Relaxed surfaces of Ti2N2NbIn2 (R3m)

Miller indices refer to the conventional cell with roughly a = 3.1 Å, c = 37.5 Å. A slab's termination, or an adsorbate's site, needn't be the most stable one. Unless it was free, the lattice is the bulk crystal's, which may come from another functional.

A (0001) slab (2 In, 2 N, 1 Nb and 2 Ti atoms), relaxed in r2SCAN with the first 4 atoms held:
7
Lattice="3.0654 0 0 -1.5327 2.6547 0 0 0 24.4502" pbc="T T F"
In 0 0 6.089
Ti 0 1.77 8.523
N 1.533 0.885 9.638
Ti 0 0 10.851
N 0 1.77 12.058
Nb 1.533 0.885 13.373
In 0 0 15.871

A (0001) slab with H added as an adsorbate (1 H, 8 In, 8 N, 4 Nb and 8 Ti atoms), relaxed in r2SCAN with the first 16 atoms held:
29
Lattice="6.1308 0 0 -3.0654 5.3094 0 0 0 24.4502" pbc="T T F"
In 0 0 6.089
In 3.065 0 6.089
In -1.533 2.655 6.089
In 1.533 2.655 6.089
Ti 0 1.77 8.523
Ti 3.065 1.77 8.523
Ti -1.533 4.425 8.523
Ti 1.533 4.425 8.523
N 1.533 0.885 9.638
N 4.598 0.885 9.638
N 0 3.54 9.638
N 3.065 3.54 9.638
Ti 0 0 10.851
Ti 3.065 0 10.851
Ti -1.533 2.655 10.851
Ti 1.533 2.655 10.851
N 0 1.768 12.054
N 3.065 1.77 12.068
N -1.534 4.425 12.054
N 1.534 4.425 12.054
Nb 0 3.54 13.343
Nb 1.517 0.876 13.386
Nb 4.614 0.876 13.386
Nb 3.065 3.558 13.386
In 3.065 0.028 15.82
In 1.557 2.641 15.82
In 4.574 2.641 15.82
In 0 0 15.879
H 0 0 17.607

A (0001) slab with H added as an adsorbate (1 H, 8 In, 8 N, 4 Nb and 8 Ti atoms), relaxed in r2SCAN with the first 12 atoms held:
29
Lattice="6.1308 0 0 -3.0654 5.3094 0 0 0 24.4502" pbc="T T F"
In 0 0 6.079
In 3.065 0 6.079
In -1.533 2.655 6.079
In 1.533 2.655 6.079
Nb 1.533 0.885 8.577
Nb 4.598 0.885 8.577
Nb 0 3.54 8.577
Nb 3.065 3.54 8.577
N 0 1.77 9.892
N 3.065 1.77 9.892
N -1.533 4.425 9.892
N 1.533 4.425 9.892
Ti 0 0 11.111
Ti -1.531 2.656 11.106
Ti 1.531 2.656 11.106
Ti 0 5.307 11.106
N 1.535 0.886 12.303
N 4.596 0.886 12.303
N 0 3.54 12.319
N 3.065 3.537 12.303
Ti 0 1.755 13.437
Ti 3.065 1.77 13.396
Ti -1.545 4.432 13.437
Ti 1.545 4.432 13.437
In -1.516 2.664 15.784
In 1.516 2.664 15.784
In 0 5.29 15.784
In 0 0 15.939
H 0 0 17.671
